Relaxed structures: Pd3Ca on amorphous HfO2

The learned potential PET-MAD made the oxide and the electrode by melting and quenching. DFT then relaxed the atoms toward forces of 0.1 eV/Å.

A periodic stack of oxide and electrode (Ca14Hf42O84Pd41), relaxed in r2SCAN:
181
Lattice="10.5 0 0 0 10.5 0 0 0 24.5691" pbc="T T T"
O 9.167 0.332 0.04
Hf 2.146 7.583 0.091
O 6.328 0.78 0.173
O 3.641 3.596 0.17
Hf 2.496 1.862 0.26
O 9.537 5.603 0.55
O 7.846 3.496 0.66
O 3.68 6.394 0.702
Hf 5.738 2.938 0.792
O 6.246 8.741 1.155
Hf 4.87 10.285 1.209
Hf 9.815 3.672 1.34
O 1.375 6.062 1.308
Hf 5.583 6.635 1.266
O 0.759 8.611 1.286
O 8.825 8.441 1.408
O 3.325 8.932 1.359
O 1.448 0.629 1.612
O 4.161 1.718 1.727
O 1.425 3.244 1.668
Hf 9.931 10.265 1.775
Hf 2.898 4.82 1.997
O 7.347 6.053 2.141
Hf 10.114 6.895 2.193
O 5.023 4.71 2.272
O 9.683 1.93 2.487
O 6.368 2.525 2.819
O 8.138 10.376 2.805
O 10.126 4.928 3.046
Hf 7.333 8.447 2.962
Hf 2.192 9.246 3.018
O 5.277 10.387 3.131
O 5.431 7.478 3.193
Hf 1.352 1.863 3.37
O 1.059 7.555 3.533
O 2.967 3.097 3.697
Hf 6.553 4.731 3.691
O 0.372 10.219 3.749
O 2.892 5.59 3.797
O 2.8 0.533 3.939
Hf 7.933 1.6 3.892
Hf 4.629 1.636 3.954
O 8.912 7.431 3.952
O 8.15 3.619 4.401
O 3.221 8.422 4.549
O 6.963 8.907 4.84
O 0.313 2.54 4.919
O 5.218 3.857 4.906
Hf 10.052 4.349 4.958
O 6.64 6.178 5.081
O 6.321 1.304 5.225
Hf 5.11 7.836 5.234
Hf 1.947 6.972 5.252
O 8.692 0.651 5.49
Hf 3.308 4.249 5.455
O 1.328 5.047 5.707
Hf 10.356 9.996 5.742
O 3.754 2.124 6.02
O 3.861 6.307 6.009
Hf 8.182 7.191 5.966
O 0.636 8.141 6.186
O 4.791 9.746 6.202
O 9.116 5.429 6.383
Hf 6.978 10.156 6.519
O 1.345 0.21 6.79
O 8.846 9.002 6.775
Hf 3.35 0.42 7.019
Ca 5.959 2.889 6.993
O 6.492 7.962 6.955
Pd 4.682 5.302 7.862
Pd 8.272 0.928 8.497
Ca 9.435 4.263 8.505
Ca 0.248 8.648 8.556
Pd 0.413 1.173 8.744
Pd 2.38 4.26 8.69
Pd 2.681 7.037 8.678
Pd 5.584 0.63 8.873
Ca 5.656 8.011 8.972
Pd 2.997 1.743 9.319
Pd 6.82 5.109 9.512
Pd 3.261 9.591 9.461
Pd 8.695 6.958 9.583
Pd 4.903 3.357 9.78
Pd 0.639 5.951 10.112
Pd 7.352 2.538 10.322
Pd 0.714 3.193 10.475
Pd 7.434 9.749 10.522
Ca 3.737 5.651 10.812
Pd 9.49 1.176 11.171
Pd 2.013 7.93 11.249
Pd 6.786 7 11.433
Ca 1.685 0.315 11.528
Pd 9.094 4.798 11.559
Pd 4.58 8.51 11.661
Ca 5.256 0.915 11.849
Pd 3.071 3.143 11.945
Pd 6.293 4.339 12.057
Ca 9.479 8.001 12.072
Pd 1.361 5.578 12.719
Pd 7.981 10.476 13.012
Pd 0.505 2.959 13.064
Ca 8.177 2.815 13.623
Pd 6.363 8.548 13.704
Pd 0.022 0.218 13.765
Ca 4.847 6.142 13.766
Pd 7.858 6.135 13.764
Pd 1.192 8.194 13.801
Pd 4.892 2.978 13.906
Pd 2.603 1.286 14.064
Pd 3.648 9.28 14.102
Pd 5.796 0.524 14.694
Pd 2.386 4.018 14.709
Pd 8.997 8.527 14.737
Ca 10.42 5.726 15.309
Pd 2.76 6.714 15.425
Pd 8.49 0.75 15.565
Pd 0.409 2.143 15.659
Pd 6.57 2.657 16.082
Pd 4.587 4.647 16.128
Ca 1.349 9.688 16.184
Ca 3.73 1.862 16.491
Ca 5.212 8.445 16.46
O 6.876 4.48 17.281
O 9.825 6.216 17.469
O 2.196 0.555 17.864
O 6.849 7.792 17.949
Pd 3.342 5.93 18.004
Hf 7.806 6.027 18.031
Hf 0.684 1.965 18.278
O 4.85 9.785 18.298
O 1.224 3.873 18.586
O 4.073 2.386 18.769
Hf 5.408 4.004 18.75
O 9.42 1.621 18.951
Hf 0.406 5.783 19.175
Hf 3.652 0.479 19.392
Hf 6.328 8.975 19.509
O 8.978 5.292 19.583
O 6.499 5.502 19.604
O 8.251 9.783 19.691
O 6.887 2.917 19.797
O 2.417 5.994 19.977
O 1.767 1.738 20.198
Hf 7.961 1.26 20.262
Hf 2.446 3.681 20.348
O 0.177 7.499 20.338
O 2.451 9.387 20.295
O 5.991 0.372 20.457
O 4.791 8.093 20.653
O 4.404 4.077 20.763
Hf 7.807 4.432 20.906
O 0.565 4.519 20.896
O 7.438 7.738 20.881
Hf 9.302 8.7 21.097
Hf 2.814 7.558 21.194
O 3.778 0.874 21.473
O 8.82 2.654 21.561
O 10.35 10.483 21.595
Hf 1.983 0.065 21.937
O 6.5 5.239 22.245
Hf 5.954 7.295 22.164
O 7.761 0.502 22.405
O 2.431 3.844 22.451
O 9.01 5.187 22.485
O 4.107 6.457 22.5
Hf 5.514 0.72 22.581
Hf 4.442 4.394 22.807
Hf 0.521 4.808 22.805
O 2.367 8.827 22.889
Hf 9.638 1.4 22.951
O 1.44 6.517 23.041
O 8.964 8.456 23.017
O 5.887 9.201 23.026
O 5.586 2.684 23.143
O 1.203 1.237 23.386
O 3.791 0.564 24.01
O 10.308 3.205 23.988
Hf 7.796 5.297 24.096
O 6.891 7.114 24.09
Hf 7.659 9.337 24.165
O 5.796 4.882 24.537

A periodic stack of oxide and electrode (Ca14Hf42O84Pd41), relaxed in r2SCAN:
181
Lattice="10.5 0 0 0 10.5 0 0 0 24.5907" pbc="T T T"
O 8.989 7.36 0.154
Hf 0.811 0.333 0.323
O 6.97 9.096 0.308
Hf 4.425 5.73 0.512
O 6.668 5.717 0.464
O 2.836 7.237 0.55
Hf 0.624 7.189 0.576
Hf 7.256 3.786 0.677
Hf 3.478 2.8 1.013
O 5.219 1.403 1.148
Hf 7.252 7.469 1.416
O 0.534 5.376 1.493
O 1.496 3.024 1.553
O 2.029 9.656 1.649
O 5.216 7.294 1.815
Hf 3.816 8.79 1.923
O 3.984 4.66 2.128
O 0.17 0.525 2.234
O 10.408 7.892 2.4
O 6.704 3.244 2.512
O 9.205 3.218 2.611
O 3.729 2.359 3.067
Hf 0.572 4.132 3.086
O 7.492 5.897 3.137
O 4.689 10.119 3.116
Hf 5.62 1.531 3.204
O 7.646 8.312 3.217
O 7.523 0.692 3.325
Hf 0.957 9.407 3.431
Hf 9.454 1.392 3.554
O 2.89 8.261 3.732
Hf 3.917 4.193 4.102
Hf 9.4 7.127 4.069
Hf 7.798 4.003 4.187
O 2.046 5.064 4.203
O 0.707 2.426 4.273
O 9.69 5.174 4.28
O 9.65 9.989 4.381
O 2.054 0.055 4.701
O 5.692 3.19 4.734
Hf 6.377 6.778 4.65
O 4.48 6.04 4.79
Hf 7.459 9.739 4.834
O 0.627 7.729 4.908
O 5.653 0.636 5.215
O 8.645 2.444 5.218
O 5.768 8.605 5.195
Hf 3.986 9.726 5.16
Hf 2.389 6.828 5.368
O 8.201 7.747 5.565
O 7.124 5.254 5.664
Hf 1.777 1.731 5.805
O 3.265 3.138 5.804
O 3.393 8.251 6.378
O 3.505 0.694 6.635
Hf 5.063 2.168 6.552
O 8.096 10.326 6.642
O 0.28 1.683 7.073
O 6.938 2.595 7.201
Hf 8.705 1.566 7.259
Pd 1.426 5.968 7.652
Ca 9.008 8.459 7.742
Ca 7.246 4.757 7.891
Pd 3.451 4 8.012
Ca 4.101 7.343 8.393
Ca 3.04 0.256 8.817
Pd 5.785 9.811 9.121
Pd 10.437 0.366 9.161
Pd 5.416 2.169 9.165
Pd 1.279 8.208 9.263
Pd 6.856 7.211 9.512
Pd 9.83 6.395 9.65
Pd 8.092 2.121 9.849
Pd 5.155 4.985 9.842
Ca 0.413 3.408 9.879
Pd 2.346 5.695 10.139
Pd 8.16 9.832 10.234
Pd 7.856 4.911 10.625
Pd 3.34 3.087 10.688
Pd 4.616 0.553 11.214
Pd 1.854 0.835 11.213
Pd 0.018 9.113 11.379
Pd 5.752 8.618 11.554
Pd 9.753 1.191 11.682
Pd 6.072 2.999 11.745
Pd 8.26 7.523 11.714
Ca 2.811 8.272 11.887
Ca 0.129 6.018 12.525
Pd 8.654 3.415 12.561
Pd 2.858 4.948 12.645
Ca 5.636 5.694 12.551
Ca 7.174 0.419 12.793
Pd 0.87 2.995 12.922
Ca 3.524 1.943 13.384
Pd 0.969 0.008 13.537
Pd 9.422 8.646 13.845
Pd 4.411 9.616 13.758
Pd 8.132 5.884 13.881
Pd 6.636 8.1 14.118
Pd 9.345 1.566 14.45
Pd 3.986 6.845 14.57
Pd 7.07 3.487 14.727
Pd 1.612 8.091 14.652
Pd 9.852 4.195 14.991
Pd 1.754 5.347 15.031
Pd 5.675 1.127 15.16
Pd 1.532 2.625 15.544
Pd 2.593 0.115 15.6
Pd 7.811 10.04 15.633
Pd 6.193 5.932 15.842
Pd 0 10.069 15.981
Ca 4.353 3.706 16.071
Ca 9.389 7.004 16.238
Ca 4.949 9.009 16.617
Ca 9.386 2.385 17.292
O 0.92 6.888 17.64
Hf 1.606 5.01 17.677
O 3.535 5.059 17.795
O 4.195 2.316 17.908
O 2.89 10.069 17.891
O 8.5 7.842 18.119
Hf 1.084 8.832 18.211
O 10.124 10.281 18.202
O 1.147 3.008 18.299
Hf 8.015 9.903 18.369
O 7.738 1.438 18.518
Hf 2.567 1.482 18.538
Hf 5.247 5.797 18.493
O 4.703 7.761 18.629
O 5.802 10.22 18.617
O 6.259 3.947 18.771
Hf 5.819 1.799 19.027
O 9.322 3.934 19.019
O 0.044 8.141 19.832
Hf 4.221 9.346 19.769
O 1.605 5.018 19.949
O 6.889 6.211 19.914
O 2.221 9.07 19.942
O 4.015 0.963 20.128
Hf 8.69 7.424 20.066
Hf 7.74 4.119 20.23
O 7.864 9.173 20.247
Hf 0.362 3.423 20.333
O 1.589 1.752 20.462
O 4.325 5.674 20.492
O 6.51 2.464 20.842
O 9.139 5.503 21.087
O 9.146 2.79 21.382
Hf 0.832 8.889 21.543
Hf 2.66 5.259 21.648
Hf 5.735 6.681 21.625
O 4.74 8.49 21.563
O 3.81 3.431 21.889
O 2.099 7.211 21.993
O 10.004 10.39 22.048
Hf 2.897 1.52 22.075
O 1.226 3.795 22.24
O 6.805 4.774 22.212
O 9.674 7.776 22.151
O 2.566 10.027 22.248
Hf 5.647 3.088 22.542
O 7.319 7.359 22.64
O 7.372 0.039 22.749
O 4.83 1.203 22.809
Hf 8.965 1.45 22.84
Hf 8.828 5.921 23.028
O 4.372 6.411 23.134
Hf 3.266 8.336 23.243
Hf 8.54 9.023 23.317
O 0.353 5.91 23.61
O 7.204 2.227 23.917
O 1.125 8.863 23.915
O 10.46 2.082 24.031
Hf 5.918 0.262 24.218
O 2.503 1.562 24.175
O 8.975 4.302 24.306
Hf 0.753 3.991 24.352
O 2.782 4.48 24.376
O 5.215 3.775 24.52
O 9.403 10.365 24.543
O 4.362 9.445 24.571

A periodic stack of oxide and electrode (Ca14Hf42O84Pd41), relaxed in r2SCAN:
181
Lattice="10.5 0 0 0 10.5 0 0 0 24.6223" pbc="T T T"
Hf 0.997 2.29 0.362
Hf 6.484 1.935 0.554
Hf 8.639 4.578 0.626
Hf 6.236 7.012 0.648
Hf 9.047 9.761 0.577
O 2.355 0.807 0.811
O 5.06 3.295 1.004
O 0.057 8.357 0.978
O 1.998 6.252 1.227
O 4.981 0.426 1.349
O 2.317 3.703 1.271
O 4.498 5.89 1.331
O 7.587 8.531 1.299
O 3.019 8.828 1.471
O 7.638 0.567 1.571
O 7.78 3.045 1.76
O 7.08 5.529 1.919
O 0.089 2.753 2.129
O 9.72 5.32 2.195
O 5.389 7.958 2.335
Hf 1.174 4.79 2.547
O 9.772 10.317 2.505
Hf 3.462 7.191 2.606
Hf 3.16 0.252 2.684
Hf 5.176 4.428 2.712
Hf 6.432 9.689 2.713
Hf 8.932 1.73 2.94
Hf 0.072 8.52 3.233
O 3.355 5.074 3.42
O 1.462 6.921 3.468
O 1.718 9.667 3.593
Hf 8.213 5.548 3.808
O 2.358 1.582 3.909
O 4.659 10.089 3.89
O 7.226 1.204 4.04
O 4.85 2.873 3.996
O 6.144 5.349 4.202
O 9.492 7.079 4.193
O 7.498 9.092 4.204
O 8.814 3.719 4.356
O 1.26 4.435 4.609
O 3.699 7.53 4.667
O 9.829 1.237 4.762
Hf 3.018 3.151 5.09
O 10.204 9.314 5.238
Hf 1.221 0.343 5.27
Hf 2.252 6.209 5.29
Hf 6.03 2.046 5.575
Hf 8.226 10.328 5.6
O 7.826 6.217 5.779
Hf 4.544 9.258 5.864
Hf 9.787 2.978 6.043
O 1.299 2.251 6.142
O 6.111 0.059 6.205
O 3.64 4.93 6.16
Hf 5.826 5.774 6.172
O 2.626 9.816 6.24
O 4.102 2.058 6.336
O 1.045 7.185 6.432
Hf 9.453 7.376 6.354
O 8.096 1.79 6.557
O 6.144 3.765 6.553
O 5.406 7.675 6.703
O 8.279 8.859 6.968
Pd 9.713 4.746 7.864
Ca 1.853 8.693 8.148
Ca 4.23 3.499 8.192
Pd 7.055 4.883 8.262
Pd 0.615 2.148 8.377
Pd 4.367 10.447 8.512
Ca 6.694 8.228 8.599
Ca 8.111 1.967 8.913
Pd 9.978 7.339 9.154
Pd 10.15 10.193 9.639
Pd 5 5.88 9.911
Pd 2.329 6.169 9.855
Pd 3.946 8.394 10.14
Pd 2.14 0.36 10.233
Pd 2.354 3.511 10.237
Pd 10.486 4.927 10.326
Pd 7.992 5.927 10.328
Pd 6.233 3.616 10.446
Pd 4.346 1.732 10.55
Pd 6.165 10.243 10.6
Pd 0.118 2.227 10.961
Pd 8.422 8.599 11.069
Pd 8.436 0.818 11.487
Ca 1.057 8.127 11.608
Ca 8.38 3.723 12.231
Ca 6.233 6.867 12.208
Pd 4.308 4.037 12.29
Pd 3.53 6.725 12.252
Ca 3.899 10.011 12.448
Pd 6.101 1.889 12.521
Pd 0.308 0.104 12.551
Pd 2.437 1.968 12.647
Pd 9.507 6.39 12.552
Ca 1.452 4.704 12.659
Ca 7.261 9.941 13.531
Pd 10.281 2.399 14.014
Pd 6.353 4.759 14.198
Pd 0.016 8.281 14.4
Pd 2.723 7.993 14.494
Pd 3.72 5.375 14.645
Pd 7.966 7.032 14.557
Pd 4.58 2.454 14.654
Pd 7.578 2.256 14.796
Pd 9.085 4.617 14.847
Pd 9.46 0.092 15.031
Pd 2.061 3.352 15.037
Pd 0.99 5.888 15.04
Ca 1.897 0.44 15.066
Pd 5.395 7.405 15.058
Pd 4.684 9.899 15.22
Pd 7.347 9.134 16.089
Pd 5.926 1.246 16.646
Ca 6.132 4.185 16.848
Ca 9.389 6.859 16.879
O 2.235 0.742 17.267
Ca 9.35 1.896 17.273
Hf 5.392 8.818 17.857
O 0.458 7.867 18.138
O 3.455 8.69 18.142
Hf 3.754 1.704 18.201
O 4.047 3.766 18.151
Hf 1.717 9.567 18.346
O 5.431 6.668 18.516
O 5.248 0.305 18.576
O 7.988 0.708 18.621
O 7.373 3.377 18.729
O 8.512 5.833 18.92
O 0.007 0.105 19.007
O 7.152 8.576 19.078
O 10.168 2.858 19.185
Hf 4.091 5.366 19.301
Hf 6.579 1.731 19.61
O 2.557 0.562 19.756
O 2.416 6.118 19.802
Hf 8.758 9.841 19.812
Hf 7.006 6.745 19.923
Hf 0.611 6.983 19.881
Hf 8.864 4.086 20.064
O 4.641 2.207 20.232
O 1.545 8.664 20.398
Hf 0.636 1.594 20.46
O 5.494 5.275 20.726
O 9.344 7.932 20.662
O 0.011 5.242 20.755
O 2.001 3.277 20.931
O 4.651 9.101 21.046
O 7.218 0.227 21.06
O 7.446 2.849 21.238
O 9.671 0.443 21.334
O 7.965 5.495 21.512
Hf 2.827 9.685 21.46
O 6.867 7.785 21.75
Hf 3.42 2.217 21.88
O 10.004 2.925 21.866
O 1.823 0.866 22.105
Hf 6.085 9.549 22.333
Hf 0.891 4.474 22.43
Hf 6.384 4.526 22.462
Hf 8.739 7.278 22.549
Hf 8.526 1.553 22.554
O 4.26 0.406 22.807
O 4.708 3.401 22.905
O 0.105 6.631 23.037
O 2.429 5.688 23.297
O 2.465 8.795 23.345
O 8.605 9.077 23.345
O 2.245 3.093 23.491
O 6.885 0.761 23.578
O 7.517 3.336 23.848
O 5.448 5.693 23.752
O 5.368 8.677 24.12
O 7.992 6.215 24.197
O 9.751 1.137 24.318
O 10.384 4.08 24.262
Hf 1.424 7.352 24.33
Hf 3.671 4.516 24.409
Hf 3.792 9.918 24.532
